Relaxed crystal structures

Sb2B3N3Te3 (P321), relaxed in r2SCAN+rVV10:
{"group": "P321", "cell": {"a": 4.317, "c": 14.369}, "sites": [["Te", "1a", 0, 0, 0], ["Sb", "2d", "1/3", "2/3", 0.1368], ["Te", "2d", "2/3", "1/3", 0.2534], ["B", "3f", 0.3333, 0, 0.5], ["N", "3f", 0.6667, 0, 0.5]]}

Sb2B3N3Te2S (P321), relaxed in r2SCAN+rVV10:
{"group": "P321", "cell": {"a": 4.296, "c": 13.662}, "sites": [["S", "1a", 0, 0, 0], ["Sb", "2d", "1/3", "2/3", 0.117], ["Te", "2d", "2/3", "1/3", 0.2402], ["B", "3f", 0.3333, 0, 0.5], ["N", "3f", 0.6667, 0, 0.5]]}

Sb2B3N3Te2Br2 (P321), relaxed in r2SCAN+rVV10:
{"group": "P321", "cell": {"a": 4.306, "c": 16.593}, "sites": [["Te", "2d", "1/3", "2/3", 0.0938], ["Sb", "2c", 0, 0, 0.1945], ["Br", "2d", "2/3", "1/3", 0.2984], ["B", "3f", 0.3333, 0, 0.5], ["N", "3f", 0.6667, 0, 0.5]]}

Y2SbTeCl (R3m), relaxed in r2SCAN+rVV10:
{"group": "R3m", "cell": {"a": 4.314, "c": 28.696}, "sites": [["Sb", "3a", 0, 0, 0], ["Y", "3a", 0, 0, 0.4017], ["Y", "3a", 0, 0, 0.6062], ["Te", "3a", 0, 0, 0.7924], ["Cl", "3a", 0, 0, 0.2277]]}

Sb2B3N3TeBr (P321), relaxed in r2SCAN+rVV10:
{"group": "P321", "cell": {"a": 4.305, "c": 25.535}, "sites": [["Sb", "2d", "1/3", "2/3", 0.0302], ["B", "6g", 0.3333, 0, 0.1708], ["N", "6g", 0.6668, 0, 0.1708], ["Te", "2d", "2/3", "1/3", 0.3103], ["Sb", "2c", 0, 0, 0.3756], ["Br", "2d", "1/3", "2/3", 0.4431]]}

Sb2B3N3TeI (P321), relaxed in r2SCAN+rVV10:
{"group": "P321", "cell": {"a": 4.311, "c": 26.47}, "sites": [["Sb", "2d", "1/3", "2/3", 0.0291], ["B", "6g", 0.3333, 0, 0.1647], ["N", "6g", 0.6668, 0, 0.1647], ["Te", "2d", "2/3", "1/3", 0.2991], ["Sb", "2c", 0, 0, 0.3616], ["I", "2d", "1/3", "2/3", 0.4377]]}

Sb2B3N3TeI (R32), relaxed in r2SCAN+rVV10:
{"group": "R32", "cell": {"a": 4.311, "c": 79.405}, "sites": [["Sb", "6c", 0, 0, 0.343], ["B", "18f", 0.3333, 0, 0.0549], ["N", "18f", 0.6667, 0.0001, 0.0549], ["Te", "6c", 0, 0, 0.0997], ["Sb", "6c", 0, 0, 0.4539], ["I", "6c", 0, 0, 0.8126]]}

Y2Sb6Si2B9N9Te6 (P3), relaxed in r2SCAN+D4:
{"group": "P3", "cell": {"a": 7.44, "c": 15.774}, "sites": [["Y", "1b", "1/3", "2/3", 0.0002], ["Y", "1c", "2/3", "1/3", 0.0004], ["Si", "1a", 0, 0, 0.074], ["Si", "1a", 0, 0, 0.9283], ["Te", "3d", 0.3265, -0.0002, 0.12], ["Te", "3d", 0.6744, 0.0003, 0.8818], ["Sb", "3d", 0.6654, 0.0001, 0.3233], ["Sb", "1a", 0, 0, 0.42], ["Sb", "1b", "1/3", "2/3", 0.4212], ["Sb", "1c", "2/3", "1/3", 0.4213], ["B", "3d", 0.1111, 0.2223, 0.6508], ["B", "3d", 0.4445, 0.2222, 0.6512], ["B", "3d", 0.1112, 0.5556, 0.6508], ["N", "3d", 0.2222, 0.1111, 0.6509], ["N", "3d", 0.2222, 0.4444, 0.6507], ["N", "3d", 0.5555, 0.1111, 0.6513]]}

Sb14B19N19Te14S7 (P3), relaxed in r2SCAN+rVV10:
{"group": "P3", "cell": {"a": 10.908, "c": 13.997}, "sites": [["S", "1a", 0, 0, 0], ["S", "3d", 0.1432, 0.4288, -0.0002], ["S", "3d", 0.4286, 0.2858, -0.0002], ["Sb", "1b", "1/3", "2/3", 0.1201], ["Sb", "3d", 0.1906, 0.2381, 0.12], ["Sb", "3d", 0.4762, 0.0952, 0.1197], ["Sb", "1c", "2/3", "1/3", 0.8794], ["Sb", "3d", 0.8096, 0.762, 0.8799], ["Sb", "3d", 0.5237, 0.9048, 0.8797], ["Te", "1c", "2/3", "1/3", 0.2451], ["Te", "3d", 0.8092, 0.7616, 0.2452], ["Te", "3d", 0.5239, 0.9051, 0.2452], ["Te", "1b", "1/3", "2/3", 0.7546], ["Te", "3d", 0.1902, 0.2379, 0.7545], ["Te", "3d", 0.4758, 0.0951, 0.7544], ["B", "1b", "1/3", "2/3", 0.5009], ["B", "3d", 0.1228, 0.1403, 0.5001], ["B", "3d", 0.2807, 0.0351, 0.5003], ["B", "3d", 0.0702, 0.5088, 0.4999], ["B", "3d", 0.2281, 0.4035, 0.4994], ["B", "3d", 0.386, 0.2982, 0.4985], ["B", "3d", 0.5439, 0.193, 0.5005], ["N", "1c", "2/3", "1/3", 0.5024], ["N", "3d", 0.8772, 0.8597, 0.5011], ["N", "3d", 0.7193, 0.9649, 0.4975], ["N", "3d", 0.9298, 0.4912, 0.4989], ["N", "3d", 0.772, 0.5965, 0.4997], ["N", "3d", 0.614, 0.7018, 0.5002], ["N", "3d", 0.4562, 0.807, 0.5006]]}
